Relaxed structures: Si0.90625Ge0.09375/Si0.96875Ge0.03125 on Si(110)

Each layer is strained to the substrate's lattice, and an alloy is one quasirandom cell.

A superlattice of the two layers (Ge8Si120), relaxed in r2SCAN:
128
Lattice="7.682 0 0 0 10.864 0 0 0 30.8276" pbc="T T T"
Si 0 0.006 0.972
Si 3.841 0 0.969
Si 1.917 4.069 0.967
Si 5.765 4.071 0.972
Si 0.002 5.433 0.966
Si 3.839 5.412 0.989
Si 1.917 9.511 0.967
Si 5.765 9.509 0.964
Si 0.001 1.367 2.888
Si 3.84 1.366 2.888
Si 1.917 2.721 2.89
Si 5.765 2.715 2.892
Si 0.003 6.783 2.892
Si 3.837 6.783 2.892
Si 1.92 8.15 2.886
Si 5.762 8.129 2.866
Si 0.02 0.034 4.815
Si 3.821 0.028 4.819
Si 1.916 4.068 4.821
Si 5.765 4.061 4.817
Si 3.844 5.408 4.797
Si 7.678 5.429 4.821
Si 1.917 9.531 4.79
Ge 5.765 9.509 4.817
Si 0.004 1.362 6.756
Si 3.837 1.361 6.756
Si 1.921 2.723 6.757
Si 5.761 2.717 6.753
Ge 3.863 6.762 6.758
Si 7.662 6.764 6.758
Ge 1.894 8.174 6.751
Si 5.786 8.15 6.777
Si 3.844 0.007 8.686
Si 7.68 0.012 8.69
Si 1.916 4.067 8.687
Si 5.765 4.061 8.69
Si -0.001 5.424 8.688
Si 3.84 5.403 8.712
Si 1.917 9.53 8.71
Si 5.766 9.509 8.688
Si 0 1.367 10.609
Si 3.841 1.366 10.609
Si 1.917 2.718 10.609
Si 5.765 2.713 10.612
Si 0.003 6.784 10.609
Si 3.838 6.783 10.609
Si 5.762 8.13 10.59
Si 1.92 8.151 10.612
Si 0.02 0.033 12.535
Si 3.821 0.028 12.539
Si 1.916 4.068 12.538
Si 5.765 4.062 12.534
Si 3.844 5.408 12.514
Si 7.678 5.429 12.537
Si 1.917 9.531 12.515
Ge 5.765 9.509 12.541
Si 0.004 1.364 14.475
Si 3.837 1.363 14.475
Si 1.921 2.726 14.475
Si 5.761 2.717 14.47
Ge 3.863 6.759 14.476
Si 7.661 6.761 14.476
Si 5.786 8.149 14.501
Ge 1.894 8.172 14.475
Si 3.845 0.008 16.403
Si 7.679 0.013 16.407
Si 1.916 4.065 16.409
Si 5.765 4.058 16.407
Si 3.843 5.403 16.432
Si 7.679 5.424 16.408
Si 1.917 9.53 16.433
Si 5.766 9.51 16.412
Si 3.843 1.357 18.33
Si 7.681 1.358 18.33
Si 1.917 2.709 18.328
Si 5.765 2.709 18.331
Si -0.001 6.789 18.326
Si 3.842 6.789 18.327
Si 1.92 8.149 18.335
Si 5.762 8.149 18.332
Si 0 0.005 20.25
Si 1.917 4.068 20.247
Si 5.765 4.069 20.248
Si 0 5.433 20.25
Si 3.841 5.413 20.227
Si 3.841 0 20.253
Si 1.917 9.511 20.253
Si 5.765 9.51 20.251
Si 0 1.358 22.176
Si 3.841 1.358 22.176
Si 1.921 2.717 22.175
Si 5.761 2.717 22.175
Si 0 6.789 22.175
Ge 3.841 6.789 22.175
Si 1.896 8.167 22.178
Si 5.786 8.168 22.176
Si 0 0.006 24.103
Si 3.841 0.001 24.099
Si 1.917 4.068 24.103
Si 5.765 4.068 24.103
Si 0 5.433 24.099
Si 3.841 5.412 24.123
Si 1.917 9.511 24.103
Si 5.765 9.51 24.102
Si 0 1.357 26.023
Si 3.841 1.357 26.023
Si 1.917 2.711 26.023
Si 5.765 2.711 26.024
Si 0 6.788 26.022
Si 3.841 6.788 26.023
Si 1.92 8.148 26.022
Si 5.762 8.147 26.021
Si 0 0.005 27.943
Si 3.841 0 27.947
Si 1.917 4.067 27.944
Si 5.765 4.068 27.944
Si 0 5.433 27.946
Si 3.841 5.413 27.923
Si 1.917 9.51 27.942
Si 5.765 9.511 27.939
Si 0 1.357 29.871
Si 3.842 1.356 29.871
Si 1.921 2.714 29.87
Si 5.761 2.716 29.872
Si 0 6.792 29.869
Ge 3.841 6.791 29.87
Si 1.896 8.168 29.867
Si 5.786 8.169 29.865
